Relaxed point defects in Pb5Ti5O14 (P1)

Each is one defect in a periodic cell, named by the atoms that it adds and removes. Nearby atoms may have rearranged, and its site needn't be the most stable one. Unless it was free, the lattice is the bulk crystal's, which may come from another functional.

Sc in place of one Ti atom (O42Pb15ScTi14, charge +1), loosely relaxed in r2SCAN:
72
Lattice="-1.3571 5.6439 -7.916 7.0935 6.8513 0.2102 2.4539 -8.5238 -8.0473" pbc="T T T"
O 3.491 -0.146 -15.256
Pb 4.686 1.731 -14.206
O 2.948 -2.643 -13.704
O 6.951 4.372 -13.57
Sc 1.291 -3.746 -13.084
O 4.687 -0.416 -12.854
Pb 1.09 -0.602 -12.636
O 3.42 1.803 -12
O 1.242 -2.796 -11.288
O 2.322 4.143 -11.22
Ti 4.232 0.295 -11.085
Pb 3.683 -3.302 -10.985
Ti 5.393 7.334 -10.971
Pb 4.679 3.745 -10.731
O 5.846 -0.693 -10.476
O 2.882 -0.626 -10.461
O 3.994 6.42 -10.436
O 6.941 6.264 -10.285
O 3.656 -5.422 -9.766
O 4.702 1.573 -9.661
Ti 6.674 -2.15 -9.575
Ti 0.822 -2.114 -9.575
Pb 1.185 1.239 -9.456
Ti 1.82 4.984 -9.547
O 5.748 8.612 -9.529
Pb 7.29 1.148 -9.307
O 2.438 -3.164 -8.905
O 0.652 3.856 -8.894
O 5.512 -3.27 -8.839
O 6.617 3.71 -8.749
O 7.165 -0.994 -8.105
O 1.205 -0.879 -8.101
Ti 3.257 -4.72 -7.993
O 2.29 6.07 -8.016
Ti 4.487 2.205 -7.859
Pb 4.677 5.552 -7.862
Pb 3.62 -1.34 -7.808
Ti 5.486 9.088 -7.677
O 1.811 -5.567 -7.481
O 5.984 1.241 -7.253
O -0.073 1.312 -7.287
O 2.985 1.424 -7.334
O 3.982 8.298 -7.186
O 3.687 -3.482 -6.523
O 4.685 3.557 -6.476
O 5.665 10.498 -6.481
Ti 6.816 -0.323 -6.255
Ti 0.795 -0.222 -6.319
Pb 1.391 3.119 -6.293
Ti 1.88 6.852 -6.258
Pb 7.223 3.129 -6.101
O 2.378 -1.245 -5.698
O 5.407 -1.231 -5.723
O 3.444 5.814 -5.591
O 6.478 5.767 -5.511
O 1.235 1.096 -4.964
O 7.147 1.01 -4.834
Ti 3.269 -2.766 -4.742
Ti 4.353 4.253 -4.678
Pb 3.669 0.618 -4.645
Pb 4.701 7.564 -4.608
O 1.898 -3.722 -4.188
O 2.987 3.293 -4.135
O 0.037 3.363 -4.143
O 5.877 3.228 -4.001
Ti 0.783 1.882 -3.215
O 4.687 5.534 -3.207
Pb 7.087 5.084 -2.807
O 2.331 0.774 -2.523
O 6.451 7.86 -2.453
Pb 3.642 2.66 -1.399
Pb 7.026 6.821 -0.049

Sc in place of one Ti atom (O42Pb15ScTi14, atomic moments summing to 0.5 μB), loosely relaxed in r2SCAN:
72
Lattice="-1.3571 5.6439 -7.916 7.0935 6.8513 0.2102 2.4539 -8.5238 -8.0473" pbc="T T T"
O 3.503 -0.199 -15.263
Pb 4.777 1.732 -14.28
O 3.013 -2.655 -13.683
O 7.029 4.213 -13.449
O 4.83 -0.453 -12.997
Pb 1.202 -0.8 -12.714
Ti 7.852 2.644 -12.537
O 3.494 1.939 -12.145
O 6.432 1.701 -11.972
O 1.154 -2.978 -11.274
Sc 4.658 0.519 -11.236
O 2.301 4.145 -11.22
Pb 4.689 3.777 -10.96
Ti 5.451 7.324 -10.985
Pb 3.57 -3.217 -10.897
O 5.983 -0.816 -10.408
O 4.085 6.381 -10.392
O 7.01 6.235 -10.299
O 3.559 -5.392 -9.757
O 4.793 1.632 -9.562
Ti 6.789 -2.231 -9.527
Pb 1.275 1.267 -9.459
O 5.899 8.559 -9.524
Ti 1.919 4.842 -9.442
Ti 7.803 4.779 -9.405
Pb 7.247 1.149 -9.225
O 5.538 -3.308 -8.888
O 0.621 3.821 -8.831
O 3.507 3.828 -8.788
O 6.644 3.673 -8.664
O 1.229 -0.948 -8.127
Pb 3.603 -1.443 -8.046
O 7.242 -1.14 -7.986
O 2.341 6.115 -8.031
Ti 3.36 -4.875 -7.914
Pb -1.304 5.629 -7.901
Ti 4.389 2.27 -7.831
Pb 4.752 5.625 -7.718
Ti 5.603 9.165 -7.704
O 1.87 -5.651 -7.368
O 0.023 1.328 -7.318
O 2.987 1.372 -7.268
O 4.123 8.334 -7.264
O 5.982 1.19 -7.172
O 3.608 -3.456 -6.642
O 4.802 3.523 -6.396
Ti 0.867 -0.205 -6.335
O 5.76 10.482 -6.293
Ti 6.832 -0.343 -6.236
Ti 1.94 6.768 -6.236
Pb 7.233 3.081 -6.096
Pb 1.241 3.236 -6.116
O 2.384 -1.237 -5.7
O 5.471 -1.251 -5.63
O 3.527 5.731 -5.598
O 6.539 5.769 -5.586
O 1.204 1.081 -4.899
Ti 3.269 -2.755 -4.799
O 7.258 0.912 -4.793
Pb 3.63 0.601 -4.659
Ti 4.376 4.197 -4.628
Pb 4.819 7.536 -4.56
O 1.977 -3.773 -4.184
O 3.016 3.231 -4.089
O -0.159 3.267 -4.108
O 5.925 3.151 -3.966
O 4.796 5.451 -3.173
Ti 0.787 1.803 -3.122
Pb 7.176 5.083 -2.732
O 2.343 0.742 -2.442
O 6.51 7.715 -2.352
Pb 3.692 2.551 -1.456

Sc in place of one Ti atom (O42Pb15ScTi14, charge -1), loosely relaxed in r2SCAN:
72
Lattice="-1.3571 5.6439 -7.916 7.0935 6.8513 0.2102 2.4539 -8.5238 -8.0473" pbc="T T T"
O 3.515 -0.192 -15.271
Pb 4.766 1.731 -14.231
O 3.013 -2.637 -13.703
O 7.026 4.213 -13.466
O 4.821 -0.446 -12.986
Pb 1.261 -0.78 -12.666
Ti 7.852 2.642 -12.551
O 0.622 1.84 -12.066
O 3.501 1.929 -12.113
O 6.439 1.709 -11.998
O 1.139 -2.977 -11.283
Sc 4.543 0.427 -11.176
O 2.319 4.129 -11.217
Pb 4.702 3.738 -10.973
Ti 5.447 7.33 -10.991
Pb 3.536 -3.089 -10.871
O 6.007 -0.802 -10.418
O 4.084 6.382 -10.405
O 7.004 6.236 -10.297
O 3.582 -5.464 -9.744
O 4.797 1.628 -9.568
Ti 6.802 -2.228 -9.522
Pb 1.331 1.206 -9.486
Ti 1.924 4.846 -9.453
O 5.873 8.555 -9.519
Ti 7.815 4.786 -9.411
Pb 7.243 1.151 -9.25
O 5.544 -3.298 -8.887
O 0.617 3.848 -8.833
O 3.518 3.828 -8.785
O 6.657 3.672 -8.664
Pb 3.565 -1.42 -8.141
O 1.203 -0.941 -8.11
O 7.242 -1.123 -7.994
O 2.351 6.121 -8.04
Ti 3.362 -4.85 -7.927
Pb -1.301 5.646 -7.897
Ti 4.4 2.273 -7.834
Pb 4.753 5.633 -7.724
Ti 5.609 9.152 -7.703
O 1.858 -5.617 -7.417
O 0.011 1.327 -7.293
O 2.995 1.377 -7.274
O 5.989 1.199 -7.177
O 4.13 8.329 -7.242
O 3.605 -3.512 -6.575
O 4.812 3.532 -6.405
Ti 0.856 -0.212 -6.312
Ti 1.945 6.785 -6.25
O 5.768 10.495 -6.311
Ti 6.849 -0.344 -6.226
Pb 7.241 3.068 -6.112
Pb 1.24 3.228 -6.113
O 2.353 -1.261 -5.663
O 5.492 -1.254 -5.614
O 3.525 5.741 -5.608
O 6.522 5.772 -5.569
O 1.221 1.084 -4.905
Ti 3.254 -2.775 -4.794
O 7.257 0.92 -4.798
Pb 3.634 0.582 -4.657
Ti 4.383 4.21 -4.636
Pb 4.799 7.568 -4.549
O -0.176 3.238 -4.122
O 3.033 3.229 -4.108
O 5.927 3.155 -3.973
O 4.791 5.452 -3.173
Ti 0.781 1.813 -3.119
Pb 7.173 5.083 -2.714
O 2.367 0.728 -2.47
O 6.508 7.708 -2.353
Pb 3.667 2.568 -1.469

One O vacancy (O55Pb20Ti20, net moment 2 μB), relaxed in r2SCAN+U:
95
Lattice="4.5947 5.4551 -7.814 11.9613 -0.3475 0.2159 26.3797 -9.2436 -7.6471" pbc="T T T"
Pb 31.024 -3.78 -15.421
Ti 28.277 -2.424 -13.802
Ti 34.285 -2.605 -13.714
O 29.85 -3.463 -13.184
O 32.907 -3.496 -13.158
O 26.919 -3.33 -13.214
O 35.825 -3.633 -13.06
O 22.675 -0.942 -12.514
O 28.656 -1.111 -12.393
Pb 25.094 -1.432 -12.27
Ti 36.711 -5.141 -12.159
Ti 30.728 -4.983 -12.242
Pb 31.077 -1.605 -12.157
O 29.373 -5.937 -11.696
O 35.379 -6.103 -11.587
O 32.292 -5.999 -11.59
O 38.281 -6.198 -11.496
O 25.124 -3.557 -10.864
O 31.106 -3.721 -10.762
Ti 22.263 -0.161 -10.761
Ti 28.22 -0.356 -10.646
Pb 33.462 -4.123 -10.351
Pb 27.478 -3.974 -10.445
O 20.873 -1.059 -10.207
O 23.822 -1.233 -10.074
O 26.808 -1.229 -10.085
O 29.768 -1.438 -9.971
O 16.642 1.221 -9.375
O 27.518 -6.119 -9.294
O 22.635 1.089 -9.263
O 33.516 -6.251 -9.182
Ti 24.66 -2.706 -9.19
Ti 30.618 -2.89 -9.08
Pb 19.172 0.774 -9.092
Pb 30.086 -6.567 -8.994
Pb 25.189 0.578 -8.975
Pb 36.015 -6.723 -8.925
O 23.504 -3.825 -8.501
O 18.588 3.353 -8.492
O 29.468 -4.028 -8.404
O 19.141 -1.429 -7.799
O 30.11 -8.806 -7.709
Pb 15.525 -1.874 -7.72
O 25.146 -1.576 -7.684
O 35.989 -8.972 -7.552
Ti 21.32 -5.36 -7.565
Pb 21.489 -2.038 -7.633
Ti 10.409 1.963 -7.641
Ti 27.302 -5.555 -7.454
Ti 16.381 1.814 -7.547
O 11.944 1.025 -7.058
O 22.83 -6.339 -6.964
O 17.925 0.847 -6.967
O 20.845 0.897 -6.953
O 14.894 1.043 -7.034
O 28.831 -6.531 -6.887
O 31.77 -6.438 -6.867
O 25.817 -6.309 -6.944
O 10.689 3.343 -6.3
O 21.597 -4.006 -6.204
O 16.668 3.151 -6.159
O 27.563 -4.194 -6.089
Ti 12.805 -0.524 -6.083
Pb 7.211 3.094 -6.057
Pb 18.125 -4.25 -5.966
Ti 18.759 -0.696 -5.998
Pb 24.1 -4.421 -5.859
Pb 13.23 2.91 -5.902
O 11.449 -1.433 -5.525
O 20.31 -1.756 -5.363
O 14.365 -1.564 -5.445
O 17.383 -1.588 -5.439
O 7.156 0.96 -4.795
O 13.163 0.791 -4.664
Ti 15.268 -3.085 -4.511
Pb 9.563 0.472 -4.536
Ti 21.209 -3.264 -4.423
Pb 15.604 0.275 -4.432
O 19.884 -4.245 -3.859
O 16.821 -4.125 -3.879
O 13.927 -4.032 -3.937
O 22.794 -4.293 -3.76
O 9.595 -1.684 -3.16
O 15.673 -1.829 -3.014
Ti 6.77 1.716 -3.022
Ti 12.713 1.53 -2.903
Pb 12.015 -2.109 -2.71
Pb 18.054 -2.213 -2.591
O 5.387 0.798 -2.452
O 11.308 0.628 -2.359
O 8.313 0.727 -2.396
O 14.271 0.452 -2.228
Ti 9.326 -0.756 -1.491
Ti 15.148 -0.973 -1.356
Pb 6.099 -0.151 0.067
